Relaxed point defects in GaIn4Na5Mg10Te20 (P21)

Each is one defect in a periodic cell, named by the atoms that it adds and removes. Nearby atoms may have rearranged, and its site needn't be the most stable one. Unless it was free, the lattice is the bulk crystal's, which may come from another functional.

One interstitial In atom (Ga4In17Mg40Na20Te80, charge +2, atomic moments summing to 0.6 μB), relaxed in r2SCAN+rVV10:
161
Lattice="0 15.0461 0 -2.6814 0 18.208 20.5352 0 -0.0066" pbc="T T T"
Na 2.608 3.681 0.245
Na 2.655 11.247 0.208
Te 2.653 6.725 0.268
Te 2.645 14.281 0.28
Te 5.479 10.287 0.641
Te 5.451 2.771 0.655
Mg 5.316 7.503 0.689
Mg 5.32 15.028 0.69
Te 13.26 2.808 0.969
Te 10.828 6.551 1.111
Te 10.837 14.001 1.11
In 13.375 0.021 1.232
Mg 10.651 3.777 1.166
Mg 10.758 11.206 1.178
In 13.416 7.48 1.291
Te 13.407 10.277 1.278
In 18.931 3.869 2.21
In 18.886 11.328 2.239
Mg 1.105 0 2.48
Te 19.018 6.639 2.451
Mg 1.136 7.568 2.451
Te 0.935 10.347 2.52
Te 18.997 14.124 2.452
Te 0.921 2.793 2.586
Mg 6.404 3.745 3.074
Mg 6.396 11.268 3.076
Te 6.182 6.539 3.167
Te 6.198 14.066 3.162
Na 9.008 7.549 3.293
Na 9.044 15.005 3.31
Te 9.122 3.003 3.376
Te 9.112 10.562 3.359
Na 14.36 2.807 3.671
Te 14.444 14.564 3.837
Te 14.463 6.649 3.877
Na 14.422 11.516 3.851
Mg 17.112 7.632 4.203
Mg 17.163 0.056 4.285
Te 17.197 10.391 4.263
Te 17.351 2.902 4.367
Te 2.261 6.579 4.804
Te 2.282 14.073 4.813
Te 4.665 2.624 4.945
Mg 2.138 3.792 4.878
Te 4.637 10.146 4.943
Mg 2.079 11.275 4.88
Ga 4.693 7.517 5.084
Ga 4.701 15.037 5.074
In 10.112 3.891 5.827
In 10.171 11.339 5.828
Te 10.195 6.667 5.938
Te 10.223 14.144 5.949
Mg 12.788 7.644 5.965
Mg 12.816 0.06 6.069
In 15.378 4.794 6.12
Te 12.794 10.402 6.144
Te 12.751 2.912 6.29
Te 17.961 6.53 6.693
Mg 18.218 11.323 6.68
Te 18.075 14.123 6.701
Mg 18.493 3.727 6.812
Na 0.371 7.513 6.932
Te 0.548 2.951 7.04
Te 0.347 10.546 6.979
Na 0.424 14.962 6.991
Te 5.665 6.766 7.417
Te 5.685 14.328 7.419
Na 5.792 3.725 7.527
Na 5.743 11.297 7.516
Mg 8.371 0.008 7.83
Mg 8.326 7.575 7.828
Te 8.645 2.797 7.911
Te 8.587 10.351 7.886
Te 13.939 6.532 8.334
Te 13.865 14.127 8.436
Te 16.395 2.871 8.546
Te 16.428 10.407 8.636
Mg 13.778 11.325 8.589
In 16.456 0.014 8.738
Mg 13.693 3.728 8.827
In 16.506 7.645 8.869
In 1.498 3.806 9.542
In 1.4 11.292 9.48
Mg 4.091 0.007 9.636
Te 1.424 6.595 9.598
Mg 4.066 7.528 9.62
Te 1.47 14.085 9.649
Te 4.056 2.795 9.801
Te 3.982 10.31 9.753
Te 9.289 6.567 10.241
Mg 9.504 11.289 10.345
Te 9.287 14.07 10.267
Mg 9.45 3.799 10.38
Na 12.102 7.497 10.653
Na 12.096 14.978 10.724
Te 12.2 10.529 10.775
Te 12.107 2.967 10.905
Te 17.508 14.435 11.234
Na 17.491 3.666 11.29
Te 17.51 6.718 11.269
Na 17.478 11.399 11.32
Te -0.189 2.81 11.505
Te -0.257 10.316 11.49
Mg -0.289 0.029 11.553
Mg -0.324 7.537 11.559
Te 5.116 6.556 12.013
Te 5.128 14.068 12.024
Mg 5.019 11.281 12.149
Te 7.655 2.803 12.242
Mg 5.047 3.776 12.198
Te 7.644 10.323 12.179
In 7.706 0.006 12.34
In 7.7 7.533 12.324
Ga 13.175 11.239 13.138
Ga 13.164 3.751 13.198
Te 13.219 6.381 13.23
Te 13.233 13.871 13.269
Mg 15.762 -0.001 13.356
Te 15.577 2.795 13.435
Mg 15.785 7.493 13.37
Te 15.595 10.286 13.399
Mg 0.703 11.26 13.927
Mg 0.692 3.773 13.957
Te 0.592 6.554 13.979
Te 0.583 14.053 13.974
Te 3.354 2.989 14.295
Te 3.377 10.493 14.291
Na 3.422 14.997 14.325
Na 3.443 7.455 14.356
Te 8.748 6.713 14.796
Na 8.777 11.254 14.797
Te 8.759 14.288 14.826
Na 8.793 3.669 14.889
Te 11.629 10.287 15.024
Te 11.665 2.761 15.074
Mg 11.425 7.491 15.076
Mg 11.456 14.999 15.108
Te 16.894 6.528 15.719
Te 16.899 14.06 15.68
Te -1.167 2.793 15.792
Mg 16.756 3.747 15.788
Te -1.164 10.318 15.783
Mg 16.752 11.276 15.752
In -1.051 0.006 15.988
In -1.054 7.534 15.994
In 4.343 3.751 16.792
In 4.389 11.273 16.788
Mg 7.09 7.503 16.916
Te 6.918 2.74 17.047
Te 4.476 6.536 17.035
Te 6.988 10.28 17.015
Te 4.45 14.061 17.001
Mg 7.07 15.004 16.956
Mg 12.563 3.786 17.488
Te 12.434 6.567 17.52
Mg 12.488 11.218 17.514
Te 12.4 14.018 17.541
Te 15.184 2.971 18.002
Na 15.246 7.546 18.004
Te 15.174 10.555 17.958
Na 15.224 14.97 17.991

Te in place of one Na atom (Ga4In16Mg40Na19Te81, charge +1), relaxed in r2SCAN+rVV10:
160
Lattice="0 15.0461 0 -2.6814 0 18.208 20.5352 0 -0.0066" pbc="T T T"
Na 2.653 3.722 0.164
Na 2.64 11.245 0.168
Te 2.665 6.757 0.259
Te 2.672 14.279 0.254
Te 5.473 2.784 0.61
Mg 5.336 7.539 0.637
Te 5.466 10.321 0.619
Mg 5.341 15.041 0.669
Te 10.874 6.534 1.138
Te 10.867 14.063 1.146
Te 13.372 2.793 1.218
Mg 10.749 3.751 1.22
Te 13.368 10.308 1.209
Mg 10.752 11.28 1.212
In 13.454 0.003 1.428
In 13.464 7.519 1.439
In 18.895 3.757 2.216
In 18.891 11.32 2.216
Mg 1.112 0.01 2.441
Mg 1.019 7.559 2.375
Te 19.02 14.1 2.441
Te 0.97 2.808 2.487
Te 18.991 6.543 2.467
Te 0.955 10.323 2.501
Mg 6.431 11.284 3.043
Mg 6.419 3.713 3.051
Te 6.24 6.527 3.088
Te 6.199 14.081 3.156
Na 9.085 7.509 3.332
Te 9.104 2.988 3.369
Te 9.109 10.535 3.367
Na 9.073 15.001 3.362
Na 14.441 3.71 3.88
Te 14.478 6.744 3.941
Na 14.389 11.252 3.874
Te 14.487 14.285 3.924
Te 17.228 10.271 4.184
Te 17.291 2.782 4.266
Mg 17.161 15.034 4.313
Mg 17.153 7.477 4.367
Te 2.427 6.526 4.689
Mg 2.146 11.3 4.794
Te 2.259 14.086 4.813
Te 4.623 2.624 4.914
Mg 2.037 3.647 4.888
Te 4.686 10.16 4.939
Ga 4.867 7.544 5.042
Ga 4.694 15.033 5.07
In 10.149 3.767 5.855
In 10.152 11.293 5.862
Te 10.184 6.562 5.96
Te 10.211 14.086 5.99
Mg 12.827 0.006 6.061
Mg 12.803 7.512 6.061
Te 12.73 2.79 6.182
Te 12.727 10.302 6.197
Mg 18.025 11.188 6.646
Mg 18.118 3.927 6.66
Te 18.102 13.977 6.718
Te 18.188 6.683 6.808
Na 0.346 0.046 6.921
Te 0.278 3.07 6.948
Te 0.363 10.632 6.962
Te 1.397 7.836 7.115
Te 5.713 6.754 7.391
Te 5.674 14.336 7.417
Na 5.752 3.71 7.493
Na 5.781 11.32 7.51
Mg 8.379 0.011 7.849
Te 8.568 2.79 7.928
Mg 8.408 7.526 7.864
Te 8.566 10.306 7.929
Te 13.815 6.516 8.446
Te 13.878 14.083 8.449
Te 16.397 2.795 8.535
Mg 13.762 3.731 8.593
Te 16.351 10.305 8.643
Mg 13.747 11.298 8.592
In 16.474 -0.001 8.721
In 16.385 7.502 8.719
In 1.359 3.645 9.429
Mg 4.098 7.599 9.526
In 1.449 11.373 9.521
Mg 4.08 0.016 9.626
Te 1.426 14.152 9.581
Te 3.973 2.809 9.744
Te 1.486 6.504 9.791
Te 4.01 10.363 9.751
Te 9.314 6.55 10.299
Te 9.289 14.078 10.289
Mg 9.504 3.767 10.364
Mg 9.494 11.296 10.366
Na 12.134 7.506 10.735
Na 12.121 15.013 10.719
Te 12.177 2.998 10.81
Te 12.172 10.541 10.805
Na 17.43 3.708 11.208
Te 17.407 6.742 11.227
Te 17.489 14.319 11.229
Na 17.433 11.295 11.261
Te -0.245 2.795 11.509
Te -0.238 10.348 11.469
Mg -0.363 0 11.554
Mg -0.516 7.582 11.554
Te 5.115 6.587 11.934
Te 5.115 14.092 12.016
Mg 5.016 3.807 12.138
Te 7.62 2.822 12.191
Te 7.64 10.333 12.212
Mg 5.039 11.31 12.175
In 7.703 0.029 12.346
In 7.703 7.538 12.341
Ga 13.151 3.731 13.154
Ga 13.151 11.259 13.151
Te 13.204 6.361 13.312
Te 13.223 13.89 13.299
Mg 15.776 15.031 13.34
Te 15.576 2.78 13.398
Mg 15.753 7.498 13.358
Te 15.572 10.295 13.404
Mg 0.714 3.781 13.929
Te 0.575 6.57 13.91
Mg 0.711 11.284 13.93
Te 0.605 14.07 13.964
Te 3.384 3.023 14.283
Na 3.44 7.465 14.282
Te 3.379 10.508 14.292
Na 3.436 15.032 14.335
Na 8.789 3.719 14.815
Te 8.728 6.754 14.826
Na 8.792 11.247 14.834
Te 8.744 14.285 14.824
Te 11.641 2.768 15.061
Mg 11.424 7.495 15.146
Te 11.644 10.294 15.06
Mg 11.442 15.016 15.14
Te -1.167 2.802 15.746
Mg 16.738 3.754 15.742
Te 16.891 6.541 15.714
Te -1.171 10.314 15.747
Mg 16.737 11.281 15.74
Te 16.9 14.067 15.694
In -1.054 0.012 15.974
In -1.061 7.527 15.963
In 4.42 3.773 16.784
In 4.411 11.293 16.782
Te 4.475 6.566 16.971
Mg 7.107 7.516 16.987
Te 4.484 14.082 16.997
Mg 7.114 15.038 16.985
Te 7 2.78 17.052
Te 6.99 10.302 17.055
Mg 12.506 3.752 17.53
Mg 12.511 11.27 17.531
Te 12.374 6.54 17.584
Te 12.369 14.056 17.583
Te 15.179 2.981 17.942
Te 15.189 10.515 17.944
Na 15.199 7.476 18.027
Na 15.199 14.987 18.002

Te in place of one Na atom (Ga4In16Mg40Na19Te81, charge +3), relaxed in r2SCAN+rVV10:
160
Lattice="0 15.0461 0 -2.6814 0 18.208 20.5352 0 -0.0066" pbc="T T T"
Na 2.621 3.666 0.109
Na 2.645 11.269 0.093
Te 2.656 6.714 0.192
Te 2.667 14.285 0.234
Te 5.441 2.769 0.639
Mg 5.276 7.58 0.639
Te 5.453 10.342 0.672
Mg 5.332 15.024 0.693
Te 13.355 2.783 1.187
Mg 10.754 3.782 1.2
Te 10.871 6.559 1.188
Te 13.378 10.308 1.198
Mg 10.744 11.241 1.235
Te 10.861 14.032 1.182
In 13.469 7.523 1.373
In 13.443 15.039 1.402
In 18.894 3.732 2.194
In 18.891 11.364 2.167
Mg 1.063 7.578 2.301
Te 0.953 10.333 2.427
Te 19.022 14.132 2.422
Mg 1.129 15.036 2.439
Te 0.969 2.797 2.483
Te 19.052 6.526 2.49
Mg 6.383 3.64 3.088
Mg 6.504 11.289 3.066
Te 5.844 6.446 3.164
Te 6.208 14.077 3.184
Na 9.063 0.062 3.342
Na 8.839 7.301 3.311
Te 9.095 3.098 3.376
Te 9.125 10.389 3.383
Na 14.413 3.669 3.846
Na 14.387 11.296 3.839
Te 14.5 6.719 3.874
Te 14.486 14.313 3.913
Mg 17.111 7.594 4.142
Te 17.25 10.346 4.193
Te 17.278 2.79 4.251
Mg 17.15 15.028 4.296
Mg 2.175 11.243 4.703
Mg 2.1 3.755 4.797
Te 2.346 6.673 4.787
Te 2.234 14.022 4.829
Te 4.592 2.574 4.936
Te 4.741 10.253 5.036
Ga 4.675 14.978 5.093
Ga 4.849 7.674 5.224
In 10.167 11.274 5.836
In 10.177 3.804 5.872
Te 10.229 6.601 5.936
Te 10.201 14.071 5.944
Mg 12.841 7.583 5.967
Mg 12.815 15.044 6.051
Te 12.745 2.79 6.18
Te 12.776 10.346 6.196
Mg 18.042 11.271 6.642
Mg 18.164 3.766 6.654
Te 18.154 14.034 6.717
Na 0.36 0.212 6.839
Te 17.972 6.66 6.756
Te 0.359 3.258 6.917
Te 0.369 10.455 6.941
Te 0.338 7.482 6.97
Te 5.68 14.388 7.447
Na 5.774 3.665 7.471
Te 5.745 6.733 7.465
Na 5.876 11.408 7.605
Mg 8.415 0.007 7.842
Te 8.592 2.791 7.912
Mg 8.47 7.528 7.872
Te 8.614 10.293 7.928
Te 14.022 6.496 8.273
Te 13.894 14.103 8.447
Te 16.445 2.798 8.57
Mg 13.803 3.702 8.579
Mg 13.732 11.325 8.62
Te 16.42 10.443 8.717
In 16.491 15.038 8.739
In 16.398 7.697 8.979
In 1.423 3.697 9.447
Te 1.378 14.089 9.459
Te 1.485 6.635 9.639
Mg 4.229 7.625 9.633
In 1.454 11.31 9.572
Mg 4.032 15.038 9.628
Te 3.999 2.812 9.752
Te 4.032 10.378 9.754
Te 9.293 6.533 10.317
Te 9.29 14.055 10.288
Mg 9.507 3.752 10.357
Mg 9.532 11.276 10.369
Na 12.183 7.399 10.549
Na 12.111 15.039 10.706
Te 12.195 3.029 10.776
Te 12.191 10.46 10.798
Na 17.438 3.62 11.279
Te 17.488 6.695 11.306
Te 17.514 14.412 11.259
Na 17.44 11.419 11.398
Te -0.203 2.816 11.47
Te -0.266 10.361 11.49
Mg -0.31 15.042 11.512
Mg -0.44 7.607 11.625
Te 5.064 6.548 12.023
Te 5.081 14.1 12.02
Te 7.629 2.797 12.182
Mg 5.026 3.756 12.184
Te 7.617 10.324 12.172
Mg 5.027 11.327 12.219
In 7.694 0.004 12.343
In 7.683 7.538 12.357
Ga 13.13 3.75 13.142
Ga 13.137 11.235 13.142
Te 13.175 6.381 13.225
Te 13.206 13.866 13.263
Te 15.539 2.777 13.422
Mg 15.721 7.486 13.402
Te 15.557 10.27 13.412
Mg 15.738 15.032 13.363
Mg 0.741 3.757 13.925
Te 0.658 6.551 13.918
Mg 0.745 11.308 13.942
Te 0.641 14.087 13.936
Te 3.392 3.012 14.332
Te 3.384 10.49 14.327
Na 3.508 7.457 14.447
Na 3.476 15.029 14.394
Na 8.761 3.687 14.828
Te 8.704 6.73 14.831
Na 8.769 11.239 14.808
Te 8.73 14.274 14.827
Te 11.62 2.766 15.03
Te 11.623 10.29 15.045
Mg 11.406 7.494 15.09
Mg 11.435 15.005 15.113
Te -1.186 2.783 15.68
Mg 16.728 3.741 15.744
Te 16.899 6.524 15.715
Te -1.181 10.304 15.688
Mg 16.722 11.26 15.745
Te 16.908 14.04 15.681
In -1.052 0 15.938
In -1.059 7.526 15.912
In 4.417 3.75 16.84
In 4.415 11.29 16.823
Mg 7.132 7.517 17.02
Te 4.497 14.072 17.05
Mg 7.131 15.016 17.015
Te 6.989 2.757 17.075
Te 4.51 6.534 17.133
Te 6.992 10.297 17.059
Mg 12.476 3.747 17.5
Te 12.373 6.536 17.524
Mg 12.497 11.275 17.507
Te 12.373 14.059 17.561
Te 15.158 2.986 17.936
Te 15.171 10.483 17.943
Na 15.203 7.438 18.037
Na 15.201 14.993 17.972

Te in place of one Na atom (Ga4In16Mg40Na19Te81, charge -1), relaxed in r2SCAN+rVV10:
160
Lattice="0 15.0461 0 -2.6814 0 18.208 20.5352 0 -0.0066" pbc="T T T"
Na 2.622 11.079 0.147
Na 2.717 3.788 0.162
Te 2.741 6.825 0.174
Te 2.62 14.13 0.245
Mg 5.424 7.685 0.345
Te 5.395 2.503 0.681
Te 5.507 10.455 0.717
Mg 5.31 14.78 0.753
Te 10.939 6.681 0.884
Mg 10.701 3.902 1.065
Te 13.331 2.881 1.167
Te 13.466 10.372 1.293
Mg 10.819 11.261 1.336
Te 10.872 14.046 1.262
In 13.422 0.091 1.411
In 13.496 7.568 1.389
In 18.927 3.788 2.176
In 18.923 11.296 2.22
Mg 1.116 0.007 2.419
Te 0.984 2.801 2.449
Te 19.041 6.575 2.394
Mg 1.161 7.499 2.408
Te 19.021 14.089 2.443
Te 0.965 10.292 2.52
Mg 6.328 3.855 2.948
Te 6.03 6.65 3.044
Na 9.022 7.224 3.185
Mg 6.474 11.225 3.194
Na 9.054 0.207 3.338
Te 9.073 3.228 3.284
Te 6.297 14.027 3.253
Te 9.14 10.357 3.4
Na 14.416 3.706 3.86
Te 14.474 6.749 3.894
Te 14.472 14.397 3.915
Na 14.478 11.362 3.955
Te 17.29 2.83 4.215
Mg 17.148 7.509 4.242
Te 17.282 10.302 4.238
Mg 17.161 0.047 4.269
Mg 2.057 3.752 4.848
Te 2.226 6.553 4.808
Te 2.297 14.101 4.767
Te 4.639 2.656 4.873
Mg 2.098 11.299 4.852
Te 4.631 10.155 5.002
Ga 4.715 0.025 5.06
Ga 4.664 7.509 5.074
In 10.118 3.867 5.822
In 10.151 11.276 5.839
Te 10.192 6.656 5.935
Te 10.178 14.086 5.921
Mg 12.838 7.555 6.036
Mg 12.783 0.037 6.068
Te 12.684 2.832 6.175
Te 12.752 10.343 6.211
Mg 18.223 3.784 6.657
Te 18.058 6.568 6.694
Mg 18.201 11.302 6.664
Te 18.055 14.093 6.699
Na 0.35 7.574 6.918
Na 0.397 14.974 6.945
Te 0.361 2.976 6.96
Te 0.366 10.604 6.952
Te 5.657 6.755 7.409
Te 5.65 14.381 7.439
Na 5.691 3.715 7.495
Na 5.736 11.347 7.548
Mg 8.365 0.01 7.812
Mg 8.324 7.546 7.815
Te 8.542 2.8 7.857
Te 8.556 10.335 7.916
Te 13.853 6.589 8.447
Te 13.858 14.099 8.446
Te 16.384 2.843 8.546
Mg 13.752 3.801 8.567
Te 16.42 10.35 8.595
Mg 13.794 11.308 8.606
In 16.446 0.05 8.735
In 16.454 7.55 8.748
In 1.38 3.795 9.444
Te 1.413 6.582 9.55
In 1.406 11.304 9.46
Mg 4.071 7.468 9.648
Te 1.451 14.103 9.627
Mg 4.06 0.044 9.666
Te 3.969 10.28 9.736
Te 3.967 2.827 9.802
Te 9.224 6.519 10.245
Mg 9.456 3.743 10.323
Mg 9.496 11.325 10.342
Te 9.289 14.111 10.27
Na 12.033 7.51 10.687
Na 12.124 15.027 10.734
Te 12.158 3.025 10.773
Te 12.178 10.557 10.803
Na 17.454 3.725 11.232
Te 17.496 6.769 11.225
Te 17.504 14.328 11.214
Na 17.483 11.285 11.262
Mg -0.328 0.023 11.545
Te -0.218 2.812 11.508
Mg -0.32 7.484 11.549
Te -0.222 10.288 11.465
Te 5.118 14.006 12.008
Te 4.954 6.669 12.144
Te 7.643 10.296 12.142
Mg 5.025 11.202 12.13
Te 7.61 2.812 12.202
Mg 5.017 3.902 12.158
In 7.675 0.012 12.347
In 7.594 7.486 12.296
Ga 13.118 3.768 13.125
Ga 13.155 11.261 13.158
Te 13.182 6.4 13.264
Mg 15.769 7.487 13.318
Te 13.233 13.898 13.311
Mg 15.79 15.039 13.321
Te 15.54 2.788 13.384
Te 15.576 10.295 13.394
Mg 0.703 3.872 13.921
Te 0.807 6.64 13.92
Mg 0.72 11.19 13.913
Te 0.609 13.994 13.936
Te 3.357 2.974 14.249
Te 3.419 10.418 14.339
Na 3.421 15 14.275
Te 8.663 6.827 14.81
Na 8.796 11.173 14.752
Te 8.787 14.209 14.78
Na 8.699 3.781 14.856
Te 11.591 2.826 15.034
Mg 11.436 0.016 15.124
Mg 11.388 7.491 15.14
Te 11.657 10.301 15.074
Te 16.949 6.494 15.629
Mg 16.758 3.716 15.727
Te -1.193 10.273 15.705
Mg 16.753 11.297 15.727
Te 16.93 14.085 15.67
Te -1.135 2.783 15.757
In -0.98 7.472 15.849
Te 4.068 7.78 15.925
In -0.992 15.031 15.965
In 4.38 3.28 16.8
Mg 6.82 7.721 16.771
In 4.444 11.319 16.827
Te 7.051 2.526 17.045
Te 4.464 14.109 16.957
Mg 7.17 14.811 17.009
Te 7.085 10.482 17.114
Mg 12.51 3.808 17.5
Mg 12.506 11.329 17.537
Te 12.46 6.599 17.551
Te 12.352 14.125 17.58
Te 15.168 2.979 17.92
Te 4.845 5.797 17.907
Na 15.31 7.514 17.932
Te 15.184 10.555 17.934
Na 15.22 14.976 17.989

Te in place of one Na atom (Ga4In16Mg40Na19Te81, charge -3), relaxed in r2SCAN+rVV10:
160
Lattice="0 15.0461 0 -2.6814 0 18.208 20.5352 0 -0.0066" pbc="T T T"
Na 2.628 10.922 0.054
Na 2.842 3.865 0.192
Te 7.72 5.333 0.225
Te 2.818 6.889 0.198
Te 2.523 14.012 0.197
Mg 5.661 7.58 0.331
Te 5.343 2.241 0.589
Mg 5.295 14.516 0.634
Te 5.454 10.382 0.775
Mg 10.339 3.892 0.99
Te 10.974 6.637 0.98
Te 13.156 2.92 1.112
Te 10.889 13.988 1.243
Mg 10.824 11.214 1.35
In 13.373 0.15 1.357
In 13.514 7.575 1.43
Te 13.505 10.379 1.368
In 18.938 3.826 2.168
In 18.926 11.317 2.247
Mg 1.146 0.028 2.374
Te 0.995 2.829 2.407
Te 19.06 6.616 2.401
Mg 1.207 7.507 2.416
Te 0.97 10.31 2.505
Te 19.036 14.112 2.502
Mg 6.504 3.878 2.583
Te 6.029 6.635 3.105
Na 9 0.144 3.231
Mg 6.463 11.171 3.181
Te 6.267 13.966 3.207
Na 9.032 7.123 3.286
Te 9.121 3.13 3.431
Te 9.142 10.299 3.417
Na 14.344 3.652 3.787
Te 14.518 6.714 3.929
Te 14.467 14.487 3.877
Na 14.486 11.462 3.994
Te 17.275 2.904 4.22
Mg 17.148 0.12 4.272
Mg 17.178 7.505 4.289
Te 17.265 10.308 4.251
Te 4.719 2.713 4.661
Te 2.31 14.175 4.745
Mg 2.125 3.749 4.807
Te 2.22 6.562 4.84
Mg 2.145 11.375 4.795
Ga 4.745 0.103 4.959
Ga 4.667 7.529 5.11
Te 4.638 10.177 5.059
In 10.141 11.27 5.824
In 10.159 3.832 5.923
Te 10.163 14.09 5.854
Mg 12.763 0.044 6.04
Te 10.235 6.627 6.044
Mg 12.874 7.558 6.046
Te 12.744 2.835 6.237
Te 12.756 10.349 6.207
Mg 18.28 3.805 6.657
Te 18.142 6.598 6.744
Mg 18.189 11.354 6.654
Te 18.025 14.144 6.701
Te 0.412 2.959 6.928
Na 0.403 7.741 6.91
Te 0.371 10.757 6.897
Na 0.403 14.925 6.966
Na 5.731 3.687 7.32
Te 5.662 14.488 7.363
Te 5.657 6.74 7.451
Na 5.789 11.472 7.526
Mg 8.394 0.023 7.792
Mg 8.312 7.549 7.866
Te 8.564 10.344 7.922
Te 8.561 2.807 7.96
Te 13.832 14.09 8.417
Te 13.908 6.631 8.474
Te 16.426 2.879 8.56
Mg 13.804 3.847 8.6
Te 16.422 10.379 8.592
Mg 13.778 11.291 8.617
In 16.4 0.082 8.733
In 16.516 7.578 8.79
In 1.413 3.856 9.399
In 1.426 11.349 9.443
Te 1.407 6.638 9.523
Mg 4.083 0.178 9.571
Te 3.974 10.274 9.585
Te 4.023 2.949 9.731
Mg 4.088 7.453 9.707
Te 1.485 14.152 9.674
Te 9.36 14.104 10.222
Te 9.203 6.563 10.32
Mg 9.453 3.796 10.404
Mg 9.492 11.314 10.363
Na 12.14 0.068 10.689
Na 12.049 7.456 10.724
Te 12.181 3.102 10.794
Te 12.172 10.516 10.813
Te 17.458 14.386 11.212
Na 17.453 3.762 11.263
Te 17.52 6.804 11.285
Te -0.311 10.289 11.33
Na 17.427 11.344 11.273
Mg -0.38 0.135 11.493
Te -0.204 2.905 11.466
Mg -0.265 7.485 11.599
Te 5.219 14.148 11.839
Mg 5.005 11.337 11.93
Te 7.58 10.293 12.099
Mg 5.011 3.839 12.213
Te 4.908 6.628 12.223
In 7.763 0.048 12.313
Te 7.67 2.856 12.312
In 7.535 7.483 12.383
Ga 13.12 3.787 13.172
Ga 13.128 11.272 13.162
Mg 15.738 0.005 13.339
Te 13.194 6.421 13.331
Te 13.185 13.915 13.26
Te 15.544 2.808 13.406
Mg 15.78 7.526 13.374
Te 15.557 10.335 13.421
Mg 0.574 11.334 13.749
Mg 0.78 3.813 13.937
Te 0.873 6.603 13.949
Te 0.408 14.142 13.908
Te 3.26 11.198 13.986
Te 3.368 2.732 14.234
Na 3.421 14.501 14.3
Te 8.804 14.057 14.708
Na 8.725 10.979 14.763
Te 8.625 6.878 14.901
Te 11.576 2.815 15.047
Na 8.687 3.849 15.005
Te 11.65 10.314 15.095
Mg 11.386 15.036 15.111
Mg 11.351 7.5 15.181
Te -1.231 10.257 15.587
Te 16.969 6.522 15.672
Te 16.822 14.131 15.711
Te -1.134 2.864 15.818
Mg 16.753 3.747 15.758
Mg 16.747 11.34 15.756
In -0.924 7.457 15.867
In -1.097 0.062 15.999
Te 4.089 7.961 15.999
In 4.36 10.741 16.64
In 4.397 3.135 16.804
Mg 7.111 14.558 16.948
Te 7.05 2.277 16.977
Mg 6.663 7.594 16.975
Te 4.5 13.715 17.016
Te 7.138 10.38 17.178
Mg 12.439 3.802 17.544
Te 12.464 6.6 17.573
Mg 12.473 11.352 17.568
Te 12.353 14.149 17.57
Te 15.129 3.01 17.934
Na 15.293 7.562 17.949
Te 15.169 10.603 17.957
Na 15.192 15.013 18.077
